Relaxed surfaces of Hf3Cu4Sn4 (Cm)

Miller indices refer to the conventional cell with roughly a = 14.3 Å, b = 4.3 Å, c = 7.5 Å, beta = 100.0°. A slab's termination, or an adsorbate's site, needn't be the most stable one. Unless it was free, the lattice is the bulk crystal's, which may come from another functional.

A (001) slab (8 Cu, 6 Hf and 8 Sn atoms), relaxed in r2SCAN with the first 8 atoms held:
22
Lattice="4.3258 0 0 2.1629 7.2001 0 0 0 29.2598" pbc="T T F"
Sn 4.326 4.023 12.624
Cu 4.326 1.42 12.987
Hf 2.163 6.038 13.493
Sn 2.163 0.9 14.411
Cu 4.326 5.413 14.848
Sn 2.163 4.678 16.191
Cu 2.163 2.139 16.684
Hf 4.326 6.756 17.099
Cu 4.326 3.841 7.735
Sn 2.163 3.389 8.845
Cu 2.163 0.836 9.319
Hf 4.326 5.356 9.835
Sn 4.326 0.124 10.536
Cu 2.163 4.696 11.199
Hf 2.163 2.042 11.623
Sn 4.326 1.52 17.988
Cu 2.163 6.089 18.491
Hf 2.163 3.469 18.97
Sn 4.326 5.406 20.01
Cu 4.326 2.794 20.391
Hf 4.326 0.13 20.8
Sn 2.163 1.912 21.578

A (100) slab (8 Cu, 6 Hf and 8 Sn atoms), relaxed in r2SCAN with the first 11 atoms held:
22
Lattice="4.3258 0 0 0 7.4787 0 0 0 27.4314" pbc="T T F"
Hf 2.163 3.634 11.02
Hf 0 7.311 10.984
Cu 2.163 1.104 11.898
Cu 0 4.849 11.885
Sn 0 2.405 12.837
Sn 2.163 6.032 12.857
Hf 2.163 1.036 14.574
Cu 2.163 6.044 15.444
Cu 0 2.278 15.463
Sn 2.163 3.581 16.239
Sn 0 7.199 16.29
Hf 0 2.475 7.689
Cu 2.163 3.666 8.323
Cu 0 7.383 8.404
Sn 2.163 1.091 9.175
Sn 0 4.934 9.174
Hf 0 2.278 18.096
Hf 2.163 6.005 18.055
Cu 2.163 3.515 19.003
Cu 0 7.256 19.036
Sn 2.163 1.024 19.713
Sn 0 4.755 19.718

A (31-1) slab (16 Cu, 12 Hf and 16 Sn atoms), relaxed in r2SCAN with the first 18 atoms held:
44
Lattice="8.6396 0 0 4.2319 8.6323 0 0 0 27.3017" pbc="T T F"
Hf 4.298 0.009 12.103
Sn 2.076 2.11 12.114
Hf 4.304 4.327 12.137
Hf 8.57 4.28 12.131
Sn 6.38 6.521 12.068
Sn 10.797 6.537 12.125
Sn 6.5 2.103 12.193
Cu 4.29 2.166 13.638
Cu 8.632 2.158 13.659
Cu 4.273 6.458 13.674
Cu 8.588 6.467 13.664
Sn 8.622 0.034 15.137
Sn 4.399 0.05 15.194
Hf 2.132 2.154 15.171
Sn 8.549 4.256 15.183
Hf 6.404 6.426 15.2
Hf 10.778 6.473 15.206
Sn 4.334 4.248 15.262
Cu 8.621 2.395 7.784
Cu 4.555 6.562 8.131
Sn 8.554 8.535 8.948
Sn 8.613 0.2 9.033
Sn 4.271 4.262 8.999
Sn 8.551 4.591 9.002
Hf 2.35 2.102 9.138
Hf 6.298 2.168 9.133
Hf 10.751 6.532 9.112
Cu 6.406 8.582 10.534
Cu 6.494 0.034 10.629
Cu 2.118 4.319 10.617
Cu 6.432 4.351 10.58
Cu 6.517 0.051 16.693
Cu 6.445 8.627 16.682
Cu 2.169 4.311 16.768
Cu 6.427 4.326 16.818
Cu 4.305 5.755 17.388
Hf 8.609 4.368 18.196
Hf 4.264 8.457 18.18
Hf 8.62 8.631 18.215
Sn 2.33 2.159 18.35
Sn 6.407 2.167 18.383
Sn 6.533 6.53 18.434
Sn 10.691 6.494 18.412
Cu 8.686 2.105 19.564

A (20-1) slab (8 Cu, 6 Hf and 8 Sn atoms), relaxed in r2SCAN with the first 10 atoms held:
22
Lattice="4.3258 0 0 2.1629 9.3673 0 0 0 25.2568" pbc="T T F"
Cu 4.326 0.968 10.292
Sn 4.326 8.895 10.767
Hf 4.326 5.953 11.38
Cu 2.163 4.43 11.742
Sn 4.326 2.868 12.109
Cu 4.326 7.881 13.148
Sn 2.163 6.485 13.466
Hf 2.163 3.435 14.228
Cu 4.326 1.985 14.578
Sn 2.163 0.476 14.835
Cu 2.163 3.287 7.556
Sn 4.326 1.787 7.692
Hf 2.163 8.39 8.599
Cu 4.326 6.936 8.936
Sn 2.163 5.423 9.135
Hf 2.163 2.463 9.926
Hf 4.326 6.856 15.59
Cu 2.163 5.394 16.042
Sn 4.326 3.957 16.501
Hf 4.326 1.122 16.987
Cu 4.326 8.986 17.309
Sn 2.163 7.594 17.537
